Relaxed surfaces of NiTe3 (Pnnm)

Miller indices refer to the conventional cell with roughly a = 5.4 Å, b = 6.4 Å, c = 11.7 Å. A slab's termination, or an adsorbate's site, needn't be the most stable one. Unless it was free, the lattice is the bulk crystal's, which may come from another functional.

A (001) slab (8 Ni and 24 Te atoms), relaxed in r2SCAN:
32
Lattice="6.4524 0 0 0 10.8081 0 0 0 26.0642" pbc="T T F"
Te 2.409 4.307 7.527
Te 4.044 6.501 7.527
Te 5.584 3.771 9.09
Te 0.868 7.037 9.09
Te 0.969 1.578 9.157
Te 5.483 9.23 9.157
Ni 3.214 2.822 9.423
Ni 3.238 7.986 9.423
Ni 0 0 11.015
Te 4.103 1.12 11.031
Ni 0 5.404 11.035
Te 2.349 9.688 11.031
Te 2.336 4.342 11.236
Te 4.116 6.466 11.236
Te 0.812 1.504 13.029
Te 5.64 3.9 13.036
Te 0.812 6.908 13.036
Te 5.64 9.304 13.029
Te 4.116 1.062 14.828
Te 2.336 9.746 14.828
Ni 0 0 15.029
Te 2.349 4.284 15.033
Ni 0 5.404 15.049
Te 4.103 6.524 15.033
Ni 3.238 2.582 16.641
Ni 3.214 8.226 16.641
Te 5.483 3.826 16.908
Te 0.969 6.982 16.908
Te 0.868 1.633 16.974
Te 5.584 9.175 16.974
Te 4.044 1.097 18.538
Te 2.409 9.711 18.538

A (001) slab with CO2H added as an adsorbate (1 C, 1 H, 8 Ni, 2 O and 24 Te atoms), relaxed in r2SCAN with the first 18 atoms held:
36
Lattice="6.4524 0 0 0 10.8081 0 0 0 26.0642" pbc="T T F"
Te 2.409 4.307 6.277
Te 4.044 6.501 6.277
Te 5.584 3.771 7.84
Te 0.868 7.037 7.84
Te 0.969 1.578 7.907
Te 5.483 9.23 7.907
Ni 3.214 2.822 8.173
Ni 3.238 7.986 8.173
Ni 0 0 9.765
Te 4.103 1.12 9.781
Ni 0 5.404 9.785
Te 2.349 9.688 9.781
Te 2.336 4.342 9.986
Te 4.116 6.466 9.986
Te 0.812 1.504 11.779
Te 5.64 3.9 11.786
Te 0.812 6.908 11.786
Te 5.64 9.304 11.779
Te 4.106 1.037 13.606
Te 2.36 9.66 13.703
Te 2.342 4.316 13.808
Ni 6.399 5.428 13.783
Te 4.072 6.552 13.769
Ni 0.02 10.806 13.797
Ni 3.249 2.602 15.404
Te 0.878 1.651 15.709
Te 5.491 3.835 15.66
Te 0.819 7.026 15.656
Ni 3.211 8.153 15.682
Te 5.592 9.277 15.707
C 3.663 6.924 17.106
O 3.198 5.812 17.232
Te 3.991 1.183 17.364
Te 2.263 9.875 17.391
O 4.57 7.378 18.009
H 4.716 6.651 18.641

A (001) slab with CO2H added as an adsorbate (1 C, 1 H, 8 Ni, 2 O and 24 Te atoms), relaxed in r2SCAN with the first 18 atoms held:
36
Lattice="6.4524 0 0 0 10.8081 0 0 0 26.0642" pbc="T T F"
Te 2.409 4.307 6.277
Te 4.044 6.501 6.277
Te 5.584 3.771 7.84
Te 0.868 7.037 7.84
Te 0.969 1.578 7.907
Te 5.483 9.23 7.907
Ni 3.214 2.822 8.173
Ni 3.238 7.986 8.173
Ni 0 0 9.765
Te 4.103 1.12 9.781
Ni 0 5.404 9.785
Te 2.349 9.688 9.781
Te 2.336 4.342 9.986
Te 4.116 6.466 9.986
Te 0.812 1.504 11.779
Te 5.64 3.9 11.786
Te 0.812 6.908 11.786
Te 5.64 9.304 11.779
Te 4.109 1.076 13.551
Te 2.333 9.735 13.633
Ni 6.446 0.006 13.731
Te 2.364 4.276 13.849
Ni 0.013 5.389 13.836
Te 4.103 6.51 13.914
Ni 3.238 2.53 15.428
Ni 3.203 8.256 15.474
Te 0.856 1.594 15.637
Te 5.594 9.175 15.637
Te 5.479 3.774 15.705
Te 0.96 7.001 15.69
Te 3.846 1.305 17.565
Te 2.592 9.606 17.632
H 5.162 10.228 18.86
C 4.112 8.646 18.981
O 3.901 7.534 19.341
O 5.167 9.368 19.325

A (001) slab with CO2H added as an adsorbate (1 C, 1 H, 8 Ni, 2 O and 24 Te atoms), relaxed in r2SCAN with the first 18 atoms held:
36
Lattice="6.4524 0 0 0 10.8081 0 0 0 26.0642" pbc="T T F"
Te 2.409 4.307 6.277
Te 4.044 6.501 6.277
Te 5.584 3.771 7.84
Te 0.868 7.037 7.84
Te 0.969 1.578 7.907
Te 5.483 9.23 7.907
Ni 3.214 2.822 8.173
Ni 3.238 7.986 8.173
Ni 0 0 9.765
Te 4.103 1.12 9.781
Ni 0 5.404 9.785
Te 2.349 9.688 9.781
Te 2.336 4.342 9.986
Te 4.116 6.466 9.986
Te 0.812 1.504 11.779
Te 5.64 3.9 11.786
Te 0.812 6.908 11.786
Te 5.64 9.304 11.779
Te 2.367 9.805 13.624
Te 4.108 6.53 13.687
Ni 6.439 0.018 13.805
Te 4.114 1.188 13.763
Te 2.376 4.286 13.751
Ni 0.026 5.389 13.779
Ni 3.234 8.183 15.372
Te 0.955 6.976 15.614
Te 0.874 1.578 15.679
Ni 3.306 2.658 15.656
Te 5.652 3.835 15.74
Te 5.59 9.16 15.711
O 3.94 5.552 16.953
O 2.637 3.722 17.155
Te 4.19 0.871 17.37
Te 2.502 9.548 17.363
C 3.05 4.881 17.491
H 2.522 5.298 18.368
